Relaxed structures: R-3 CaPdF6(11-20) on P42/mnm SnO2(101)

2 cells of CaPdF6(11-20) on 3 of SnO2(101), with [2-201] along [1-1-1]; the film is strained by −1.9% and −3.0% in the plane and +2.7% along its normal. The learned potential PET-MAD placed the film on the substrate, for up to three pairs of terminations. DFT then relaxed up to 6 Å on each side of the interface, with the rest of the substrate held and the rest of the film rigid, and the same atoms of each slab alone.

The interface (16 Ca, 96 F, 84 O, 16 Pd and 42 Sn atoms), relaxed in r2SCAN+rVV10:
254
Lattice="4.7519 5.7317 0 -9.5039 5.7317 0 0 0 53.76" pbc="T T F"
O -3.258 3.852 7.442
O 1.494 3.851 7.442
O -8.627 6.72 7.443
O -3.876 6.72 7.443
O 0.876 6.72 7.443
O -3.258 9.583 7.442
Sn -2.557 2.227 8.315
Sn -4.57 5.092 8.316
Sn 0.182 5.092 8.316
Sn -7.309 7.959 8.315
Sn -2.557 7.959 8.315
Sn -4.57 10.824 8.316
O -0.912 3.379 9.016
O -6.218 6.245 9.014
O -1.466 6.245 9.014
O 3.286 6.245 9.014
O -5.663 9.11 9.016
O -0.912 9.11 9.016
O -3.297 2.027 10.197
O 1.455 2.027 10.197
O -3.832 4.892 10.198
O 0.92 4.892 10.198
O -3.297 7.759 10.197
O -3.832 10.623 10.198
Sn -4.784 3.222 10.923
Sn -0.032 3.222 10.923
Sn -7.097 6.088 10.922
Sn -2.345 6.088 10.922
Sn 2.407 6.088 10.922
Sn -4.784 8.953 10.923
O -0.927 1.568 11.743
O -6.204 4.433 11.742
O -1.452 4.433 11.742
O 3.3 4.433 11.742
O -5.679 7.3 11.743
O -0.927 7.299 11.743
O -3.828 3.098 12.771
O 0.923 3.098 12.771
O -8.052 5.964 12.771
O -3.3 5.964 12.771
O 1.452 5.964 12.771
O -3.828 8.829 12.771
Sn 0 1.436 13.583
Sn -7.128 4.302 13.583
Sn -2.376 4.302 13.583
Sn 2.376 4.302 13.583
Sn -4.752 7.168 13.583
Sn 0 7.168 13.583
O -1.452 2.64 14.395
O -5.676 5.506 14.395
O -0.923 5.506 14.395
O 3.828 5.506 14.395
O -6.204 8.372 14.395
O -1.452 8.372 14.395
O 0.923 1.306 15.428
O -3.3 4.172 15.428
O 1.452 4.172 15.428
O -3.828 7.037 15.428
O 0.924 7.037 15.428
O -3.3 9.903 15.428
Sn -2.376 2.51 16.24
Sn -4.752 5.376 16.24
Sn 0 5.376 16.24
Sn -7.128 8.242 16.24
Sn -2.376 8.242 16.24
Sn -4.752 11.107 16.24
O -5.676 3.714 17.052
O -0.923 3.714 17.052
O -6.204 6.58 17.052
O -1.452 6.58 17.052
O 3.3 6.58 17.052
O -5.676 9.446 17.052
O -3.3 2.38 18.085
O 1.452 2.38 18.085
O -8.58 5.246 18.085
O -3.828 5.246 18.085
O 0.924 5.246 18.085
O -3.3 8.111 18.085
Sn -4.752 3.584 18.897
Sn 0 3.584 18.897
Sn -7.128 6.45 18.897
Sn -2.376 6.45 18.897
Sn 2.376 6.45 18.897
Sn -4.752 9.316 18.897
O -0.923 1.922 19.709
O -6.204 4.788 19.709
O -1.452 4.788 19.709
O 3.3 4.788 19.709
O -5.676 7.654 19.709
O -0.923 7.654 19.709
O -3.813 3.455 20.736
O 0.945 3.459 20.741
O -8.068 6.312 20.718
O -3.305 6.31 20.735
O 1.468 6.322 20.75
O -3.834 9.173 20.722
Sn 0.027 1.81 21.532
Sn -7.178 4.643 21.546
Sn -2.384 4.663 21.559
Sn 2.372 4.655 21.566
Sn -4.733 7.531 21.555
Sn 0.032 7.539 21.553
O -1.413 3.02 22.344
O -0.872 5.838 22.275
O -5.732 5.877 22.278
O 3.837 5.874 22.277
O -1.453 8.724 22.313
O -6.149 8.773 22.411
O 1.003 1.634 23.367
O -3.299 4.489 23.435
O -3.814 7.315 23.383
O 0.914 7.406 23.45
O -3.367 10.197 23.393
O 1.53 4.526 23.499
Sn -4.899 5.622 24.088
Sn -0.07 5.685 24.14
Sn 4.674 5.76 24.112
Sn -2.238 2.815 24.222
Sn -2.258 8.498 24.192
Sn -7.038 8.522 24.257
O -1.388 1.219 24.975
O -5.753 4.108 25.01
O -1.562 6.789 24.951
O -0.983 4.165 25.08
O -6.029 6.969 25.068
O -5.652 9.889 25.177
F -8.349 5.59 25.875
F -3.458 8.461 25.927
F 1.543 2.744 26.016
F -3.303 3.25 26.137
F 0.785 6.106 26.076
Pd -4.518 9.845 26.77
Ca -1.574 5.3 27.005
Ca -6.894 6.82 27.204
F -1.206 7.987 27.192
Pd 0.671 7.618 27.351
F 3.986 5.441 27.639
F -5.451 8.493 27.703
F -2.292 1.549 27.846
F -0.602 3.508 28.048
F -5.123 5.649 28.022
F -3.126 10.169 28.188
F 0.022 6.267 28.492
F -4.241 3.128 28.736
F -3.145 7.365 28.715
F 1.181 1.623 28.827
F 1.83 4.256 28.782
F -2.671 4.942 29.024
Ca -1.721 8.928 29.494
Pd 0.462 3.222 29.602
Pd -4.126 6.019 29.638
Ca 2.983 5.985 29.613
F -5.506 7.231 30.19
F -0.856 2.131 30.445
F -5.171 4.708 30.549
F -0.33 4.719 30.46
F -5.277 10.192 30.681
F -0.609 7.385 30.751
F 1.574 3.059 31.147
F -3.133 6.27 31.24
F -3.101 3.071 31.317
F -7.828 5.895 31.281
F -3.034 9.007 31.43
F 1.743 6.132 31.485
Ca -1.768 4.622 32.215
Ca -6.52 7.488 32.215
Pd 0.608 7.489 32.214
Pd -4.144 10.355 32.214
F 4.248 6.006 32.927
F -0.504 8.872 32.927
F -0.487 6.22 33.129
F -5.239 9.086 33.129
F -0.503 3.071 33.261
F -5.255 5.937 33.261
F -3.033 1.878 33.765
F -7.785 4.744 33.765
F 1.703 4.458 33.897
F -3.049 7.324 33.897
F -3.033 4.672 34.1
F -7.785 7.538 34.1
Pd 0.608 3.19 34.811
Pd -4.144 6.056 34.811
Ca 2.984 6.055 34.812
Ca -1.768 8.921 34.812
F -0.504 4.573 35.524
F -5.255 7.439 35.524
F -0.487 1.921 35.726
F -5.239 4.787 35.726
F -0.504 7.369 35.858
F -5.255 10.235 35.858
F 1.719 3.311 36.362
F -3.033 6.176 36.362
F -3.049 3.026 36.494
F -7.801 5.891 36.494
F 1.719 6.105 36.697
F -3.033 8.971 36.697
Ca -1.768 4.622 37.41
Ca -6.52 7.488 37.41
Pd 0.608 7.489 37.409
Pd -4.144 10.355 37.409
F 4.248 6.006 38.121
F -0.504 8.872 38.121
F -0.487 6.22 38.323
F -5.239 9.086 38.323
F -0.503 3.071 38.455
F -5.255 5.937 38.455
F -3.033 1.878 38.959
F -7.785 4.744 38.959
F 1.703 4.458 39.091
F -3.049 7.324 39.091
F -3.033 4.672 39.295
F -7.785 7.538 39.295
Pd 0.608 3.19 40.006
Pd -4.144 6.056 40.006
Ca 2.984 6.055 40.007
Ca -1.768 8.921 40.007
F -0.504 4.573 40.719
F -5.255 7.439 40.719
F -0.462 1.9 40.919
F -5.214 4.766 40.919
F -0.433 7.475 41.115
F -5.185 10.341 41.115
F 1.751 3.305 41.534
F -3.001 6.171 41.534
F -2.893 2.957 41.782
F -7.645 5.823 41.782
F 1.698 6.1 41.919
F -3.054 8.966 41.919
Ca -1.688 4.668 42.633
Ca -6.44 7.534 42.633
Pd 0.657 7.517 42.677
Pd -4.095 10.383 42.677
F -0.378 0.359 43.387
F -5.13 3.225 43.387
F -0.637 6.438 43.606
F -5.388 9.304 43.606
F -0.681 2.971 43.734
F -5.433 5.837 43.734
F 1.43 4.621 44.008
F -3.322 7.486 44.008
F 1.698 7.467 44.303
F -3.054 10.333 44.303
F -3.017 4.8 44.38
F -7.769 7.665 44.38
Pd 0.592 3.309 45.119
Ca 3.02 5.818 45.125
Pd -4.16 6.174 45.119
Ca -1.732 8.684 45.125
F -0.523 4.647 45.818
F -5.275 7.513 45.818
F -0.355 1.874 46.072
F -5.107 4.74 46.072
F 1.995 3.936 46.324
F -2.757 6.802 46.324

The strained slab of R-3 CaPdF6(11-20) alone (16 Ca, 96 F and 16 Pd atoms), relaxed in r2SCAN+rVV10:
128
Lattice="4.7519 5.7317 0 -9.5039 5.7317 0 0 0 33.6" pbc="T T F"
F -0.814 6.73 6.593
F -5.564 9.593 6.591
F -3.238 3.047 6.873
F -7.989 5.911 6.872
F 1.688 6.001 7.132
F -3.062 8.866 7.133
Ca -1.831 4.813 7.759
Pd 0.57 7.344 7.819
Ca -6.581 7.676 7.758
Pd -4.181 10.208 7.819
F 4.179 5.856 8.542
F -0.573 8.724 8.544
F -0.519 3.178 8.612
F -5.27 6.041 8.612
F -0.283 6.016 8.905
F -5.034 8.88 8.905
F -2.917 1.966 9.212
F -7.669 4.832 9.212
F 1.799 4.228 9.318
F -2.953 7.092 9.318
F -3.178 4.577 9.51
F -7.932 7.444 9.508
Pd 0.523 3.13 10.231
Pd -4.229 5.995 10.232
Ca 2.849 5.997 10.266
Ca -1.904 8.862 10.266
F -0.528 4.532 10.999
F -5.281 7.397 10.998
F -0.669 1.946 11.123
F -5.422 4.811 11.123
F -0.578 7.358 11.382
F -5.33 10.224 11.382
F 1.607 3.167 11.797
F -3.146 6.033 11.798
F -3.111 3.021 11.994
F -7.863 5.887 11.994
F 1.663 6.076 12.197
F -3.089 8.941 12.197
Ca -1.808 4.602 12.903
Ca -6.56 7.468 12.903
Pd 0.567 7.469 12.902
Pd -4.185 10.335 12.902
F 4.208 5.986 13.615
F -0.544 8.852 13.615
F -0.527 6.2 13.817
F -5.279 9.066 13.817
F -0.544 3.051 13.949
F -5.296 5.917 13.949
F -3.073 1.858 14.453
F -7.825 4.724 14.453
F 1.663 4.439 14.585
F -3.089 7.304 14.585
F -3.074 4.652 14.788
F -7.826 7.518 14.788
Pd 0.567 3.17 15.499
Pd -4.184 6.036 15.499
Ca 2.943 6.035 15.5
Ca -1.808 8.901 15.5
F -0.544 4.553 16.212
F -5.296 7.419 16.212
F -0.527 1.901 16.414
F -5.279 4.767 16.414
F -0.544 7.35 16.546
F -5.296 10.216 16.546
F 1.679 3.291 17.05
F -3.073 6.157 17.05
F -3.089 3.006 17.182
F -7.841 5.872 17.182
F 1.678 6.085 17.385
F -3.074 8.951 17.385
Ca -1.808 4.602 18.098
Ca -6.56 7.468 18.098
Pd 0.567 7.469 18.097
Pd -4.185 10.335 18.097
F 4.208 5.986 18.809
F -0.544 8.852 18.809
F -0.527 6.2 19.011
F -5.279 9.066 19.011
F -0.544 3.051 19.143
F -5.296 5.917 19.143
F -3.073 1.858 19.647
F -7.825 4.724 19.647
F 1.663 4.439 19.779
F -3.089 7.304 19.779
F -3.074 4.652 19.983
F -7.826 7.518 19.983
Pd 0.567 3.17 20.694
Pd -4.184 6.036 20.694
Ca 2.943 6.035 20.695
Ca -1.808 8.901 20.695
F -0.544 4.553 21.407
F -5.296 7.419 21.407
F -0.502 1.88 21.608
F -5.254 4.746 21.608
F -0.473 7.455 21.803
F -5.225 10.321 21.803
F 1.711 3.285 22.222
F -3.041 6.151 22.222
F -2.933 2.937 22.47
F -7.685 5.803 22.47
F 1.657 6.08 22.607
F -3.095 8.946 22.607
Ca -1.729 4.648 23.321
Ca -6.481 7.514 23.321
Pd 0.616 7.498 23.365
Pd -4.136 10.363 23.365
F -0.418 0.34 24.075
F -5.17 3.206 24.075
F -0.677 6.418 24.294
F -5.429 9.284 24.294
F -0.721 2.951 24.422
F -5.473 5.817 24.422
F 1.389 4.601 24.696
F -3.363 7.467 24.696
F 1.658 7.447 24.991
F -3.094 10.313 24.991
F -3.057 4.78 25.069
F -7.809 7.646 25.069
Pd 0.551 3.289 25.807
Ca 2.979 5.798 25.813
Pd -4.201 6.155 25.807
Ca -1.772 8.664 25.813
F -0.563 4.628 26.506
F -5.315 7.494 26.506
F -0.395 1.855 26.759
F -5.147 4.72 26.759
F 1.955 3.917 27.012
F -2.797 6.782 27.012
